Relaxed structures from a DFT study of these cases:
- an O vacancy with added N near the interface of amorphous Al2O3 on amorphous In3GaZn2O8
- an O vacancy near the interface of amorphous Al2O3 on amorphous In3GaZn2O8

They can include metastable forms and reference structures, such as a clean host or a free molecule. Learned potentials proposed many of the starting structures, and made any amorphous part.

A periodic cell (Al52Ga10In30NO157Zn20, charge +3), relaxed in r2SCAN:
270
Lattice="11 0 0 0 11 0 0 0 26.1985" pbc="T T T"
O 0.377 10.189 0.195
In 8.36 3.562 0.341
O 7.554 9.475 0.289
In 2.579 3.821 0.529
Zn 3.578 0.492 0.723
O 5.643 7.156 0.67
Zn 6.865 0.224 0.767
Ga 5.779 5.269 1.045
O 9.259 5.269 1.104
In 3.555 7.532 1.091
In 9.422 9.22 1.113
O 6.02 3.228 1.152
In 0.145 6.14 1.232
O 1.396 7.858 1.166
Zn 0.032 2.583 1.527
O 3.89 5.258 1.457
O 3.331 9.798 1.655
O 9.183 2.38 1.849
O 3.354 2.149 1.923
Zn 1.412 9.868 1.895
O 1.075 4.124 2.129
O 5.886 0.16 2.467
O 0.875 0.984 2.503
O 9.334 7.648 2.587
O 8.945 10.617 2.636
In 5.428 2.171 2.77
O 6.534 5.555 2.812
Zn 8.493 5.791 2.818
O 4.112 7.456 3.16
Ga 2.355 1.676 3.444
Zn 4.08 4.975 3.372
Ga 10.435 0.274 3.462
O 0.762 6.678 3.467
In 4.352 9.678 3.466
O 0.407 9.63 3.65
Zn 8.875 2.745 3.695
Ga 10.489 7.954 3.943
O 7.199 1.93 4.109
O 9.496 4.532 4.104
In 0.721 4.667 4.102
O 6.145 9.057 4.239
In 7.352 10.731 4.181
O 3.409 0.406 4.285
O 4.705 3.403 4.292
In 6.14 7.029 4.305
Zn 2.525 7.204 4.269
O 10.097 1.439 4.839
O 1.683 2.795 4.753
O 2.752 5.339 4.773
O 8.039 6.759 5.258
O 2.924 8.815 5.289
Zn 1.168 9.527 5.51
O 8.741 9.987 5.63
In 5.957 2.375 5.742
O 10.726 8.018 5.766
O 6.095 0.313 5.995
O 4.956 6.79 6.04
Zn 3.941 0.26 6.125
In 9.127 5.124 6.103
Zn 0.411 2.628 6.237
In 2.971 3.899 6.228
O 0.298 4.841 6.2
O 6.734 4.153 6.4
O 4.088 2.163 6.641
In 9.717 0.42 6.74
In 8.668 8.182 6.74
Zn 0.463 6.606 7.031
O 0.681 10.635 6.995
In 3.842 8.166 7.117
Zn 5.585 5.575 7.285
O 9.957 2.398 7.479
N 7.699 4.181 7.475
O 1.794 2.869 7.713
O 9.603 6.483 7.739
O 4.184 10.173 7.688
O 1.713 7.808 7.882
O 6.99 8.583 7.887
In 6.38 10.649 8
O 4.056 4.63 8.078
O 8.385 0.335 8.381
O 7.136 5.106 8.421
Ga 0.791 9.444 8.377
In 3.879 2.425 8.693
O 6.024 1.734 8.775
In 8.1 2.458 8.79
O 10.06 9.138 8.962
In 0.326 2.996 9.224
O 4.308 7.79 9.16
Zn 8.94 5.579 9.349
In 6.464 7.959 9.818
O 9.438 3.796 9.874
Zn 2.034 7.497 9.88
O 1.78 9.541 9.938
In 3.933 9.934 9.902
O 3.298 0.925 9.955
O 10.927 1.077 9.986
In 4.274 5.212 10.102
O 6.056 10.043 10.126
In 9.25 10.93 10.302
O 1.861 3.788 10.416
O 8.38 7.118 10.436
Ga 10.02 7.991 10.451
O 4.554 3.205 10.638
O 0.315 6.738 10.594
Zn 1.548 0.398 10.673
Zn 5.943 1.637 10.808
O 7.993 1.583 10.846
O 5.815 6.293 11.008
O 2.956 6.43 11.173
Ga 2.986 2.792 11.638
O 9.809 9.429 11.643
In 1.286 5.29 11.955
O 3.809 9.444 12.026
In 9.049 2.915 12.068
Zn 7.746 6.441 12.217
O 2.061 1.336 12.279
In 4.505 7.358 12.356
O 10.796 3.87 12.499
O 5.404 1.143 12.582
O 7.871 4.579 12.639
O 6.329 8.35 12.643
Zn 5.605 10.224 12.729
O 2.959 4.175 12.832
O 10.009 1.267 13.245
Ga 9.939 8.904 13.416
Ga 0.819 1.383 13.612
O 8.736 7.49 13.583
O 0.65 8.299 13.741
In 2.49 9.38 13.656
O 3.416 7.46 14.037
Ga 5.905 1.987 14.121
O 0.844 5.603 14.069
Al 10.917 4.149 14.237
O 7.746 2.373 14.293
O 5.662 3.821 14.259
Al 7.478 4.205 14.322
Zn 3.837 4.436 14.439
O 1.348 10.89 14.532
In 7.135 8.416 14.622
O 6.341 10.363 14.611
O 0.919 2.807 14.757
O 9.426 9.891 14.893
Al 0.735 7.045 14.999
O 9.386 4.437 15.072
In 9.144 1.036 15.217
O 7.247 5.689 15.376
O 3.085 9.353 15.714
O 5.256 1.529 15.85
O 4.046 5.74 15.939
O 10.205 7.221 15.91
Al 3.646 7.607 15.89
Al 8.946 5.954 15.979
O 5.613 7.657 15.963
Al 6.124 0.009 16.231
O 1.926 6.863 16.24
O 3.01 3.497 16.265
Al 1.832 10.485 16.253
Al 5.753 5.833 16.442
Al 9.765 8.924 16.387
Al 1.22 2.607 16.539
O 10.368 2.036 16.701
Al 2.367 5.164 16.702
O 8.072 8.424 16.654
O 7.79 0.388 16.755
O 2.061 1.102 16.852
Al 4.555 2.824 16.914
O 0.307 9.691 16.937
O 0.628 4.306 17.005
O 5.738 4.143 17.228
Al 9.759 3.569 17.403
O 5.498 9.837 17.386
Al 6.523 8.263 17.513
O 8.872 5.151 17.556
O 8.032 2.862 17.828
O 3.862 7.748 17.867
O 6.598 6.394 17.996
Al 7.257 4.431 18.14
O 2.597 10.238 18.218
Al 7.899 1.201 18.328
O 4.208 1.979 18.405
O 2.536 5.293 18.446
Al 4.098 9.402 18.358
Al 2.538 1.106 18.687
O 1.415 2.565 18.738
Al 0.843 9.609 18.671
Al 2.704 6.957 18.937
Al 1.105 4.367 19.094
O 6.47 0.595 19.193
O 10.19 3.495 19.205
O 1.321 7.991 19.171
O 9.317 0.868 19.348
O 6.82 8.561 19.261
O 10.144 9.095 19.26
O 0.792 0.209 19.538
Al 10.874 1.843 19.508
O 0.042 5.743 19.511
Al 7.213 6.832 19.7
Al 5.053 1.546 19.936
O 7.494 4.737 19.893
Al 10.66 7.446 19.922
Al 9.421 5.05 19.995
O 8.919 6.823 20.041
O 4.535 9.387 20.151
Al 6.381 10.011 20.311
Al 9.466 10.349 20.264
O 3.343 0.893 20.394
O 3.45 6.801 20.522
O 5.872 2.864 20.925
O 1.887 4.293 20.852
O 5.937 6.425 20.881
O 7.971 10.218 21.104
O 0.445 1.916 21.246
Al 6.108 4.674 21.294
Al 4.823 7.794 21.281
Al 0.951 0.204 21.424
O 5.551 0.386 21.42
Al 3.783 10.498 21.495
Al 2.955 5.508 21.598
O 0.134 7.466 21.642
O 2.072 9.845 21.563
O 9.751 4.712 21.723
O 10.415 10.419 21.732
Al 1.407 3.096 22.047
O 6.163 8.796 21.991
Al 6.435 1.739 22.237
O 4.373 4.612 22.199
Al 1.704 8.168 22.389
Al 0.147 5.791 22.527
O 3.635 8.292 22.58
O 8.129 2.174 22.69
Al 7.577 9.519 22.671
O 7.15 4.804 22.812
O 1.924 6.331 22.756
Al 8.706 3.904 22.894
O 2.793 2.419 22.97
O 0.686 4.076 23.253
O 3.949 10.909 23.335
Al 10.484 10.03 23.432
O 0.985 0.446 23.453
Al 4.149 3.426 23.491
O 9.019 8.896 23.503
O 5.595 2.395 23.676
O 7.044 10.996 23.657
Al 2.626 0.897 23.871
O 0.755 8.825 23.884
O 10.191 5.995 24.009
O 5.044 6.444 24.142
Al 8.343 1.236 24.227
Al 6.588 5.745 24.224
Al 4.153 7.899 24.198
Al 5.382 10.771 24.364
Al 9.34 7.41 24.482
O 9.796 0.318 24.573
O 9.267 3.593 24.562
Al 10.978 4.154 24.833
O 7.622 7.085 24.842
O 5.39 9.077 24.849
Al 0.466 0.774 25.324
O 4.051 3.449 25.278
O 2.843 8.083 25.352
O 2.295 0.859 25.564
Al 5.725 2.64 25.575
O 6.614 4.592 25.577
Al 1.06 8.512 25.634
O 7.481 1.795 25.678
O 5.193 0.792 25.824
O 0.313 2.516 25.786
Al 6.582 8.18 25.814
O 1.101 5.086 25.866
O 10.275 7.848 25.934

A periodic cell (Al52Ga10In30NO157Zn20, charge +4, net moment 1 μB), relaxed in r2SCAN:
270
Lattice="11 0 0 0 11 0 0 0 26.1985" pbc="T T T"
O 0.371 10.107 0.213
O 7.576 9.44 0.261
In 8.336 3.555 0.376
In 2.578 3.768 0.595
Zn 6.908 0.194 0.678
Zn 3.581 0.36 0.693
O 5.599 7.145 0.689
Ga 5.753 5.255 1.049
O 5.997 3.216 1.102
In 3.503 7.466 1.141
In 9.445 9.161 1.086
O 9.184 5.249 1.196
O 1.343 7.757 1.194
In 0.108 6.032 1.37
O 3.872 5.221 1.472
Zn 0.077 2.477 1.606
O 3.292 9.713 1.681
O 3.308 2.029 1.828
O 9.213 2.347 1.815
Zn 1.387 9.828 1.933
O 1.095 4.022 2.253
O 5.87 10.97 2.353
O 9.398 7.6 2.534
O 8.969 10.602 2.547
O 0.899 0.916 2.602
In 5.444 1.989 2.593
O 6.426 5.515 2.85
Zn 8.397 5.839 2.88
O 4.087 7.433 3.205
Zn 4.154 4.76 3.371
Ga 10.43 0.165 3.504
Ga 2.442 1.719 3.474
O 0.712 6.546 3.571
In 4.209 9.592 3.557
Zn 8.871 2.696 3.655
O 0.396 9.53 3.665
O 7.168 1.852 3.9
Ga 10.453 7.875 3.981
In 7.312 10.636 3.998
O 4.53 3.027 4.081
O 9.525 4.459 4.161
In 0.71 4.526 4.288
Zn 2.507 7.032 4.32
O 3.338 0.336 4.356
In 5.988 7.022 4.363
O 5.976 9.117 4.49
O 2.89 5.194 4.742
O 10.043 1.344 4.869
O 1.658 2.631 4.891
O 8.034 6.845 4.979
O 2.873 8.691 5.304
O 8.799 9.789 5.308
Zn 1.127 9.423 5.54
In 5.985 2.485 5.579
O 10.683 7.977 5.817
In 8.66 5.065 5.949
O 6.75 4.305 6.017
Zn 3.766 0.444 6.19
O 6.845 0.617 6.154
O 5.106 6.75 6.253
Zn 0.923 1.594 6.355
O 0.733 4.888 6.402
In 9.069 0.439 6.486
In 2.707 4.019 6.478
O 4.155 2.28 6.641
In 8.614 8.144 6.631
O 0.581 10.729 6.883
N 9.058 3.055 7.03
Zn 0.37 6.6 7.077
In 3.909 8.185 7.109
O 10.204 2.649 7.288
Zn 5.706 5.264 7.315
O 9.328 6.275 7.546
O 4.283 10.259 7.558
O 1.786 2.564 7.858
O 1.683 7.887 7.856
O 7.126 8.749 7.926
In 6.396 10.772 8.041
O 3.99 4.623 8.147
Ga 0.771 9.539 8.328
O 8.441 0.655 8.419
In 3.869 2.478 8.744
O 5.911 1.723 8.864
O 6.78 4.768 8.94
O 10.054 9.165 8.883
In 7.696 2.777 9.027
Zn 8.606 5.56 9.249
O 4.388 7.967 9.171
In 0.352 3.083 9.367
O 9.409 3.824 9.781
Zn 2.157 7.509 9.802
In 6.547 8.112 9.86
O 1.79 9.632 9.864
In 3.946 9.977 9.885
O 3.377 0.949 10.012
O 10.954 1.143 9.999
In 4.705 5.194 10.101
O 6.085 10.177 10.136
In 9.25 0.049 10.27
O 1.911 3.824 10.44
O 8.447 7.157 10.376
Ga 10.082 8.04 10.392
O 0.435 6.854 10.591
Zn 1.589 0.448 10.666
O 4.604 3.217 10.728
Zn 5.835 1.505 10.898
O 7.91 1.637 10.924
O 3.131 6.383 11.044
O 5.957 6.483 11.127
O 9.805 9.494 11.573
Ga 3.026 2.862 11.692
In 1.376 5.377 11.908
O 3.739 9.51 12.008
In 9.039 2.936 12.107
Zn 7.806 6.455 12.171
O 2.061 1.404 12.274
In 4.482 7.452 12.331
O 10.799 3.937 12.421
O 7.876 4.607 12.642
O 5.262 1.206 12.694
O 6.25 8.54 12.689
O 2.932 4.229 12.888
Zn 5.493 10.315 12.855
O 10.008 1.319 13.245
Ga 9.912 8.968 13.35
O 8.701 7.56 13.527
Ga 0.819 1.454 13.595
In 2.447 9.441 13.639
O 0.618 8.376 13.729
O 0.825 5.686 14.005
O 3.381 7.51 14.019
Ga 5.9 2.045 14.176
Al 10.915 4.225 14.157
O 7.744 2.425 14.309
O 5.67 3.883 14.293
Al 7.48 4.259 14.328
Zn 3.86 4.529 14.44
O 1.33 10.964 14.528
In 7.132 8.508 14.606
O 0.905 2.892 14.729
O 6.359 10.466 14.668
O 9.404 9.937 14.851
Al 0.731 7.105 14.965
O 9.41 4.492 15.064
In 9.14 1.073 15.209
O 7.262 5.737 15.389
O 3.068 9.409 15.702
O 5.273 1.6 15.906
O 4.048 5.806 15.947
O 10.202 7.277 15.887
Al 3.637 7.665 15.866
Al 8.959 6.002 15.974
O 5.615 7.72 15.959
O 1.91 6.902 16.225
Al 1.822 10.551 16.23
Al 6.14 0.083 16.284
O 3.004 3.556 16.263
Al 9.76 8.983 16.343
Al 5.76 5.903 16.436
Al 1.217 2.658 16.494
O 8.076 8.486 16.645
O 10.376 2.078 16.681
Al 2.37 5.216 16.697
O 7.82 0.433 16.778
O 2.071 1.163 16.839
Al 4.555 2.908 16.918
O 0.298 9.753 16.918
O 0.635 4.34 17.041
O 5.735 4.221 17.237
Al 9.765 3.611 17.376
O 5.5 9.889 17.411
Al 6.534 8.321 17.507
O 8.896 5.208 17.562
O 8.035 2.925 17.814
O 3.847 7.806 17.852
O 6.614 6.455 17.996
Al 7.263 4.497 18.123
O 2.589 10.298 18.223
Al 7.913 1.267 18.33
O 4.209 2.069 18.408
Al 4.087 9.453 18.352
O 2.528 5.333 18.451
Al 0.835 9.661 18.646
Al 2.562 1.174 18.662
O 1.41 2.578 18.766
Al 2.698 7.005 18.906
Al 1.09 4.376 19.054
O 1.301 8.027 19.143
O 6.472 0.661 19.176
O 10.194 3.526 19.185
O 10.124 9.117 19.225
O 6.831 8.607 19.266
O 9.31 0.913 19.363
Al 10.872 1.87 19.517
O 0.049 5.766 19.542
O 0.755 0.216 19.564
Al 7.213 6.877 19.704
Al 10.644 7.47 19.816
Al 5.068 1.623 19.918
O 7.497 4.795 19.883
Al 9.41 5.051 19.982
O 8.934 6.851 20.073
O 4.532 9.433 20.154
Al 9.466 10.376 20.245
Al 6.382 10.07 20.287
O 3.353 0.963 20.37
O 3.442 6.848 20.495
O 1.849 4.286 20.841
O 5.882 2.927 20.924
O 5.935 6.47 20.893
O 7.969 10.246 21.094
O 0.41 1.923 21.268
Al 6.118 4.719 21.297
Al 4.808 7.832 21.294
Al 0.931 0.211 21.433
O 5.566 0.452 21.397
Al 3.814 10.599 21.448
Al 2.935 5.511 21.496
O 0.153 7.497 21.61
O 2.115 9.886 21.56
O 9.76 4.632 21.687
O 10.429 10.348 21.714
O 6.121 8.851 22.012
Al 1.393 3.094 22.051
Al 6.442 1.797 22.237
O 4.318 4.644 22.187
Al 1.757 8.286 22.428
Al 0.034 5.687 22.543
O 1.755 6.379 22.567
O 3.6 8.206 22.631
O 8.129 2.21 22.715
Al 7.561 9.55 22.658
O 7.152 4.832 22.819
O 2.773 2.413 22.973
Al 8.718 3.949 22.954
O 0.701 4.085 23.301
O 3.965 10.909 23.284
O 0.972 0.434 23.419
Al 10.462 10.016 23.429
Al 4.117 3.451 23.491
O 8.998 8.9 23.468
O 7.043 0.006 23.66
O 5.58 2.443 23.66
Al 2.623 0.864 23.842
O 9.954 6.007 23.85
O 0.756 8.823 23.879
Al 8.363 1.25 24.233
Al 6.563 5.75 24.238
O 4.993 6.388 24.167
Al 4.137 7.859 24.254
Al 5.376 10.751 24.341
Al 9.251 7.423 24.467
O 9.8 0.289 24.578
O 9.323 3.516 24.6
O 7.549 7.115 24.841
Al 0.052 3.905 24.916
O 5.34 9.07 24.877
Al 0.495 0.652 25.345
O 4.012 3.439 25.274
O 2.792 7.984 25.367
O 2.313 0.675 25.519
Al 5.701 2.636 25.546
O 6.627 4.598 25.576
O 7.474 1.79 25.67
Al 1.021 8.421 25.656
O 5.184 0.782 25.79
O 0.397 2.375 25.838
Al 6.538 8.181 25.849
O 1.017 4.981 25.939
O 10.255 7.798 25.872

A periodic cell (Al52Ga10In30NO157Zn20, charge +4, net moment 1 μB), relaxed in r2SCAN:
270
Lattice="11 0 0 0 11 0 0 0 26.1985" pbc="T T T"
O 0.37 10.177 0.181
In 8.365 3.555 0.335
O 7.544 9.467 0.287
In 2.584 3.822 0.518
Zn 3.588 0.507 0.726
O 5.636 7.15 0.675
Zn 6.877 0.227 0.758
Ga 5.778 5.256 1.038
In 3.551 7.524 1.085
In 9.418 9.208 1.082
O 6.033 3.212 1.15
O 9.266 5.229 1.155
In 0.13 6.14 1.212
O 1.393 7.853 1.164
Zn 0.053 2.573 1.495
O 3.891 5.245 1.478
O 3.338 9.809 1.651
O 9.207 2.315 1.8
Zn 1.421 9.857 1.863
O 3.371 2.157 1.953
O 1.093 4.099 2.118
O 5.902 0.168 2.473
O 0.897 0.961 2.472
O 9.342 7.632 2.561
O 8.93 10.599 2.61
In 5.443 2.179 2.784
O 6.54 5.541 2.781
Zn 8.495 5.778 2.868
O 4.094 7.479 3.154
Ga 10.442 0.245 3.388
Ga 2.345 1.665 3.449
Zn 4.034 4.907 3.381
O 0.783 6.655 3.466
In 4.309 9.686 3.478
Zn 8.894 2.701 3.623
O 0.408 9.614 3.628
Ga 10.516 7.936 3.893
O 7.221 1.96 4.138
O 9.517 4.461 4.1
In 0.72 4.644 4.079
In 7.314 10.743 4.139
In 6.092 7.041 4.201
O 3.44 0.438 4.31
O 4.813 3.435 4.318
Zn 2.543 7.159 4.296
O 6.091 9.079 4.301
O 10.123 1.384 4.791
O 1.626 2.754 4.757
O 2.753 5.285 4.806
O 7.97 6.574 5.168
O 2.827 8.825 5.271
Zn 1.087 9.556 5.514
O 8.647 9.937 5.575
O 10.631 7.998 5.733
In 6.034 2.494 5.783
O 4.889 6.884 5.943
Zn 4.022 0.348 6.131
O 6.142 0.422 6.05
In 9.042 4.86 6.108
Zn 0.188 2.61 6.203
O 0.334 4.803 6.194
In 2.73 3.842 6.318
In 9.554 0.442 6.617
In 8.565 8.053 6.559
O 4.111 2.259 6.677
O 6.838 4.279 6.718
O 9.306 2.731 6.984
Zn 0.361 6.593 6.957
O 0.511 10.648 6.974
Zn 5.224 5.556 7.125
In 3.772 8.233 7.07
O 9.459 6.292 7.639
O 1.517 2.695 7.656
O 4.212 10.205 7.671
O 1.592 7.822 7.846
O 7.021 8.558 7.821
In 6.441 10.618 7.995
N 7.221 4.372 8.116
O 3.871 4.583 8.1
O 8.465 0.384 8.382
Ga 0.706 9.484 8.368
In 4.056 2.391 8.731
O 6.562 5.313 8.671
O 6.118 1.706 8.826
In 8.17 2.476 8.838
O 10.025 9.148 9.047
O 4.277 7.729 9.066
In 0.482 3.004 9.398
Zn 9.446 5.633 9.477
In 6.466 7.838 9.703
O 9.582 3.763 9.825
Zn 1.95 7.482 9.796
O 10.989 1.051 9.912
O 1.787 9.542 9.887
In 3.963 9.895 9.879
O 3.362 0.92 9.955
In 4.186 5.235 10.12
O 6.085 9.939 10.064
In 9.305 10.931 10.31
O 2.032 3.864 10.428
O 8.38 7.057 10.417
O 0.162 6.62 10.472
Ga 9.967 8.025 10.53
Zn 1.614 0.379 10.662
O 4.65 3.229 10.652
O 8.066 1.594 10.868
Zn 6.026 1.653 10.863
O 5.729 6.327 11.04
O 2.867 6.525 11.159
Ga 3.108 2.8 11.684
O 9.829 9.456 11.701
In 1.331 5.31 12
O 3.817 9.47 12.017
O 2.062 1.395 12.238
In 9.051 2.884 12.194
Zn 7.71 6.466 12.22
In 4.498 7.387 12.37
O 10.836 3.867 12.481
O 5.41 1.148 12.595
O 7.873 4.589 12.616
O 6.331 8.35 12.697
O 3.047 4.226 12.826
Zn 5.611 10.219 12.765
O 10.052 1.253 13.263
Ga 9.952 8.908 13.468
Ga 0.863 1.391 13.62
O 8.749 7.494 13.582
O 0.667 8.291 13.731
In 2.504 9.376 13.664
O 3.406 7.454 14.043
Ga 5.939 1.977 14.144
O 0.866 5.612 14.071
O 7.792 2.379 14.248
Al 10.943 4.155 14.239
O 5.692 3.809 14.265
Al 7.489 4.231 14.312
Zn 3.876 4.444 14.473
O 1.389 10.899 14.527
In 7.153 8.425 14.648
O 6.374 10.394 14.623
O 0.958 2.821 14.748
O 9.449 9.899 14.931
O 9.39 4.46 15.017
Al 0.755 7.054 15.01
In 9.169 1.032 15.242
O 7.256 5.707 15.367
O 3.114 9.36 15.711
O 5.285 1.539 15.865
O 10.22 7.232 15.909
Al 3.664 7.614 15.905
O 4.065 5.752 15.951
Al 8.961 5.959 15.962
O 5.626 7.668 15.974
O 1.943 6.871 16.249
Al 6.144 0.016 16.253
O 3.036 3.508 16.264
Al 1.867 10.491 16.265
Al 9.784 8.927 16.428
Al 1.243 2.619 16.543
Al 5.772 5.846 16.454
O 10.389 2.053 16.688
Al 2.378 5.17 16.711
O 8.086 8.43 16.667
O 7.811 0.399 16.767
O 2.084 1.114 16.847
Al 4.575 2.834 16.927
O 0.339 9.695 16.935
O 0.642 4.318 16.98
O 5.761 4.151 17.226
Al 9.781 3.572 17.422
O 5.514 9.84 17.394
O 8.889 5.148 17.53
Al 6.537 8.267 17.527
O 8.054 2.866 17.834
O 3.875 7.754 17.873
O 6.619 6.399 18
Al 7.279 4.437 18.141
O 2.617 10.245 18.207
Al 7.912 1.208 18.345
O 4.221 1.988 18.411
Al 4.114 9.406 18.368
O 2.547 5.295 18.452
Al 2.552 1.113 18.691
O 1.426 2.574 18.728
Al 0.865 9.615 18.673
Al 2.718 6.96 18.944
Al 1.127 4.372 19.116
O 6.481 0.599 19.195
O 10.21 3.5 19.212
O 1.337 7.997 19.174
O 10.155 9.098 19.239
O 9.337 0.87 19.349
O 6.834 8.563 19.27
O 0.815 0.216 19.534
Al 10.891 1.845 19.515
O 0.056 5.745 19.511
Al 7.229 6.833 19.708
Al 5.065 1.55 19.941
O 7.515 4.743 19.892
Al 10.675 7.45 19.92
Al 9.437 5.055 20.008
O 8.937 6.828 20.041
O 4.546 9.39 20.154
Al 6.392 10.013 20.32
Al 9.477 10.345 20.26
O 3.356 0.896 20.394
O 3.464 6.8 20.525
O 5.887 2.868 20.924
O 1.905 4.291 20.855
O 5.951 6.425 20.884
O 7.985 10.221 21.105
O 0.462 1.917 21.247
Al 6.119 4.675 21.297
Al 4.835 7.794 21.284
Al 0.966 0.204 21.427
O 5.563 0.39 21.421
Al 3.795 10.5 21.497
Al 2.97 5.509 21.604
O 0.147 7.467 21.639
O 2.086 9.844 21.558
O 9.765 4.71 21.727
O 10.432 10.411 21.722
O 6.173 8.799 21.991
Al 1.424 3.094 22.051
Al 6.446 1.743 22.239
O 4.387 4.612 22.203
Al 1.717 8.168 22.384
Al 0.161 5.793 22.527
O 3.645 8.29 22.58
O 8.14 2.172 22.691
Al 7.587 9.519 22.671
O 7.162 4.803 22.813
O 1.935 6.333 22.757
Al 8.717 3.902 22.896
O 2.806 2.417 22.975
O 0.703 4.079 23.25
O 3.96 10.907 23.334
O 0.999 0.443 23.446
Al 10.492 10.021 23.422
Al 4.161 3.426 23.494
O 9.027 8.889 23.499
O 5.604 2.395 23.679
O 7.052 10.989 23.66
Al 2.639 0.893 23.873
O 0.764 8.821 23.877
O 10.199 5.99 24.005
Al 8.35 1.227 24.222
Al 6.593 5.738 24.224
O 5.048 6.437 24.151
Al 4.155 7.891 24.198
Al 5.389 10.762 24.364
Al 9.34 7.401 24.47
O 9.805 0.311 24.561
O 9.278 3.595 24.565
Al 10.989 4.15 24.825
O 7.626 7.078 24.845
O 5.388 9.07 24.849
Al 0.474 0.766 25.309
O 4.06 3.444 25.282
O 2.843 8.071 25.351
O 2.302 0.844 25.566
Al 5.735 2.631 25.573
O 6.617 4.585 25.577
Al 1.062 8.5 25.623
O 7.49 1.789 25.671
O 5.202 0.786 25.826
O 0.337 2.513 25.763
Al 6.576 8.169 25.811
O 1.103 5.088 25.863
O 10.28 7.828 25.924
